Relaxed point defects in TaNb8 (I4/mmm)

Each is one defect in a periodic cell, named by the atoms that it adds and removes. Nearby atoms may have rearranged, and its site needn't be the most stable one. Unless it was free, the lattice is the bulk crystal's, which may come from another functional.

Pt in place of one Ta atom (Nb48PtTa5), relaxed in r2SCAN:
54
Lattice="0 0 9.9084 0 -9.9156 0 9.9156 0 0" pbc="T T T"
Nb 0 -6.627 0
Nb 3.296 -6.619 0
Nb 6.619 -6.619 0
Nb 0 -3.289 0
Nb 3.296 -3.296 0
Nb 6.619 -3.296 0
Pt 0 0 0
Nb 3.289 0 0
Nb 6.627 0 0
Nb 1.652 -8.263 1.647
Nb 4.958 -8.263 1.645
Nb 8.263 -8.263 1.647
Nb 1.653 -4.958 1.645
Ta 4.958 -4.958 1.646
Nb 8.263 -4.958 1.645
Nb 1.652 -1.652 1.647
Nb 4.958 -1.653 1.645
Nb 8.263 -1.652 1.647
Nb 0 -6.624 3.295
Nb 3.3 -6.615 3.301
Nb 6.615 -6.615 3.301
Nb 0 -3.292 3.295
Nb 3.3 -3.3 3.301
Nb 6.615 -3.3 3.301
Ta 0 0 3.301
Nb 3.292 0 3.295
Nb 6.624 0 3.295
Nb 1.649 -8.267 4.954
Nb 4.958 -8.261 4.954
Nb 8.267 -8.267 4.954
Nb 1.654 -4.958 4.954
Ta 4.958 -4.958 4.954
Nb 8.261 -4.958 4.954
Nb 4.958 -1.654 4.954
Nb 1.649 -1.649 4.954
Nb 8.267 -1.649 4.954
Nb 0 -6.624 6.614
Nb 3.3 -6.615 6.607
Nb 6.615 -6.615 6.607
Nb 0 -3.292 6.614
Nb 3.3 -3.3 6.607
Nb 6.615 -3.3 6.607
Ta 0 0 6.607
Nb 3.292 0 6.614
Nb 6.624 0 6.614
Nb 1.652 -8.263 8.262
Nb 4.958 -8.263 8.263
Nb 8.263 -8.263 8.262
Nb 1.653 -4.958 8.263
Ta 4.958 -4.958 8.262
Nb 8.263 -4.958 8.263
Nb 1.652 -1.652 8.262
Nb 4.958 -1.653 8.263
Nb 8.263 -1.652 8.262

Pt in place of one Nb atom (Nb47PtTa6), relaxed in r2SCAN:
54
Lattice="0 0 9.9084 0 -9.9156 0 9.9156 0 0" pbc="T T T"
Ta 0.011 -9.904 0
Nb 3.306 -9.883 0
Nb 6.619 -9.913 0
Nb 0.033 -6.61 0
Pt 3.328 -6.587 0
Nb 6.597 -6.617 0
Nb 0.003 -3.297 0
Nb 3.298 -3.318 0
Nb 6.605 -3.311 0
Nb 1.665 -8.25 1.647
Nb 8.266 -8.252 1.643
Ta 4.953 -4.962 1.649
Nb 8.257 -4.968 1.642
Nb 4.947 -1.658 1.642
Nb 8.259 -1.656 1.649
Nb 1.664 -1.649 1.643
Nb 4.966 -8.261 1.653
Nb 1.655 -4.95 1.653
Ta 0.004 -9.912 3.297
Nb 3.298 -9.911 3.299
Nb 0.004 -6.618 3.299
Nb 3.302 -6.613 3.278
Nb 6.609 -6.62 3.298
Nb 3.296 -3.307 3.298
Nb 6.6 -3.316 3.299
Nb 9.91 -3.3 3.302
Nb 6.616 -0.006 3.302
Nb 1.664 -8.252 4.954
Nb 4.949 -8.252 4.954
Nb 8.261 -8.265 4.954
Nb 1.664 -4.967 4.954
Ta 4.94 -4.975 4.954
Nb 8.25 -4.965 4.954
Nb 1.651 -1.655 4.954
Nb 4.951 -1.665 4.954
Nb 8.258 -1.657 4.954
Ta 0.004 -9.912 6.611
Nb 3.298 -9.911 6.609
Nb 0.004 -6.618 6.609
Nb 3.302 -6.613 6.631
Nb 6.609 -6.62 6.611
Nb 3.296 -3.307 6.611
Nb 6.6 -3.316 6.609
Nb 9.91 -3.3 6.607
Nb 6.616 -0.006 6.607
Nb 1.665 -8.25 8.261
Nb 4.966 -8.261 8.256
Nb 8.266 -8.252 8.266
Ta 4.953 -4.962 8.26
Nb 8.257 -4.968 8.267
Nb 1.655 -4.95 8.256
Nb 4.947 -1.658 8.267
Nb 8.259 -1.656 8.259
Nb 1.664 -1.649 8.266
